Relaxed surfaces of Cu2MgSiTe4 (I-42m)

Miller indices refer to the conventional cell with roughly a = 6.1 Å, c = 11.7 Å. A slab's termination, or an adsorbate's site, needn't be the most stable one. Unless it was free, the lattice is the bulk crystal's, which may come from another functional.

A (001) slab (6 Cu, 3 Mg, 3 Si and 12 Te atoms), relaxed in r2SCAN+rVV10:
24
Lattice="6.1126 0 0 0 6.1126 0 0 0 31.9202" pbc="T T F"
Cu 0 3.056 8.438
Te 1.843 1.506 8.476
Te 4.27 4.607 8.476
Mg 0 0 10.026
Si 3.056 3.056 10.098
Te 4.498 1.648 11.658
Te 1.614 4.464 11.658
Cu 3.056 0 12.998
Cu 0 3.056 13.052
Te 1.425 1.412 14.396
Te 4.688 4.701 14.396
Si 0 0 15.96
Mg 3.056 3.056 15.96
Te 4.688 1.412 17.525
Te 1.425 4.701 17.525
Cu 3.056 0 18.923
Cu 0 3.056 18.868
Te 1.614 1.648 20.262
Te 4.498 4.464 20.262
Si 3.056 3.056 21.822
Mg 0 0 21.894
Te 4.27 1.506 23.445
Te 1.843 4.607 23.445
Cu 0 3.056 23.482

A (001) slab (6 Cu, 3 Mg, 3 Si and 12 Te atoms), relaxed in r2SCAN+rVV10 with the first 12 atoms held:
24
Lattice="6.1126 0 0 0 6.1126 0 0 0 30.5519" pbc="T T F"
Te 4.695 1.417 11.658
Te 1.417 4.695 11.658
Cu 3.056 0 13.027
Cu 0 3.056 13.027
Te 1.639 1.639 14.395
Te 4.474 4.474 14.395
Mg 0 0 15.96
Si 3.056 3.056 15.96
Te 4.474 1.639 17.525
Te 1.639 4.474 17.525
Cu 3.056 0 18.893
Cu 0 3.056 18.893
Cu 3.056 0 7.44
Cu 0 3.056 7.44
Te 1.529 1.529 8.394
Te 4.584 4.584 8.394
Si 0 0 10.04
Mg 3.056 3.056 10.166
Te 1.416 1.416 20.236
Te 4.697 4.697 20.236
Si 0 0 21.859
Mg 3.056 3.056 21.883
Te 4.723 1.389 23.386
Te 1.389 4.723 23.386

A (101) slab (12 Cu, 6 Mg, 6 Si and 24 Te atoms), relaxed in r2SCAN+rVV10 with the first 22 atoms held:
48
Lattice="7.287 0 0 -2.1595 11.098 0 0 0 30.5832" pbc="T T F"
Te 1.26 4.346 11.851
Te 3.824 9.895 11.851
Mg 4.723 1.184 12.581
Mg 0 6.733 12.581
Te 2.088 0.596 13.312
Te 4.652 6.145 13.312
Cu 1.08 2.868 13.936
Cu 3.644 8.417 13.936
Te 5.983 2.408 14.758
Te 1.26 7.957 14.758
Si 4.723 4.551 15.292
Si 0 10.1 15.292
Te 2.274 4.121 15.825
Te 4.838 9.67 15.825
Cu 5.803 0.686 16.647
Cu 1.08 6.235 16.647
Te 5.983 5.53 17.272
Te 1.26 11.079 17.272
Mg 2.16 2.369 18.002
Mg 4.723 7.918 18.002
Te 6.812 1.781 18.733
Te 2.088 7.33 18.733
Te 0.019 5 7.804
Te 2.396 10.192 7.768
Cu 3.855 1.195 8.993
Te 1.364 1.398 9.111
Te 3.638 6.631 9.119
Cu -1.162 6.779 9.122
Mg 6.256 0.323 9.444
Si 0.119 3.559 9.733
Si 2.488 8.723 9.845
Te 4.938 2.944 10.419
Te 0.022 8.525 10.471
Cu -1.069 10.776 11.102
Cu 3.602 5.143 11.173
Cu 5.952 4.104 19.423
Cu 1.223 9.678 19.462
Te 3.49 3.62 20.051
Te -1.321 9.193 20.165
Si 2.102 5.626 20.745
Si 6.845 0.358 20.833
Mg 3.247 8.58 21.148
Te 2.217 11.036 21.444
Cu 2.605 1.812 21.488
Te -0.223 5.106 21.473
Cu 5.513 7.067 21.462
Te 0.631 1.212 22.833
Te 3.378 6.454 22.767

A (103) slab (8 Cu, 4 Mg, 4 Si and 16 Te atoms), relaxed in r2SCAN+rVV10 with the first 12 atoms held:
32
Lattice="6.1126 0 0 -3.0563 10.8852 0 0 0 27.2287" pbc="T T F"
Mg 3.056 0.588 11.278
Te 4.695 2.812 11.713
Cu 3.056 4.743 12.102
Te -1.639 6.861 12.371
Si 3.056 8.898 12.925
Te 1.417 0.05 13.48
Cu 0 2.169 13.749
Te 1.639 4.1 14.138
Mg 0 6.324 14.573
Te 1.639 8.548 15.007
Cu 0 10.479 15.396
Te 4.474 1.712 15.665
Te 4.892 3.665 7.559
Te -0.976 8.073 7.937
Cu 3.143 2.147 8.268
Mg 3.788 5.919 8.864
Te 1.247 0.901 9.114
Cu -2.586 9.218 9.358
Si 0.08 3.125 9.656
Te 1.383 5.246 10.226
Cu -0.248 7.338 10.269
Te 1.566 9.163 10.876
Si 3.03 3.725 16.245
Te 4.422 5.814 16.733
Cu 2.935 7.869 17.125
Te -1.474 9.813 17.403
Mg 0.036 1.303 17.905
Cu 0.391 5.5 18.049
Te 1.775 3.421 18.403
Si 0.5 9.601 18.891
Te 1.514 7.406 19.22
Te 4.488 0.603 20.047

A (102) slab (10 Cu, 5 Mg, 5 Si and 20 Te atoms), relaxed in r2SCAN+rVV10:
40
Lattice="6.1126 0 0 0 16.9449 0 0 0 23.0808" pbc="T T F"
Te 1.771 2.48 6.841
Te 1.356 10.712 6.922
Te 1.539 6.56 7.273
Te 1.489 14.77 7.41
Cu 0.543 4.351 7.943
Cu 0.179 12.672 7.981
Mg 0.6 0.409 8.128
Si 0.75 8.736 8.246
Cu 2.669 2.112 9.176
Cu 2.49 10.3 9.21
Te 4.197 12.456 9.322
Te 4.64 3.914 9.422
Si 2.97 14.699 9.411
Te 4.224 16.912 9.41
Mg 3.166 6.25 9.486
Te 4.676 8.675 9.511
Cu 5.894 16.86 11.322
Te 1.358 1.963 11.389
Si 6.02 4.062 11.54
Mg 5.939 12.535 11.54
Te 1.452 14.859 11.492
Te 1.452 10.21 11.589
Te 1.358 6.162 11.692
Cu 5.894 8.21 11.758
Mg 3.166 1.875 13.594
Te 4.676 16.394 13.57
Te 4.64 4.21 13.659
Te 4.224 8.158 13.671
Si 2.97 10.371 13.67
Te 4.197 12.614 13.759
Cu 2.669 6.012 13.904
Cu 2.49 14.769 13.871
Si 0.75 16.333 14.835
Mg 0.6 7.716 14.953
Cu 0.543 3.773 15.137
Cu 0.179 12.398 15.1
Te 1.489 10.3 15.67
Te 1.539 1.565 15.808
Te 1.771 5.645 16.24
Te 1.356 14.358 16.159
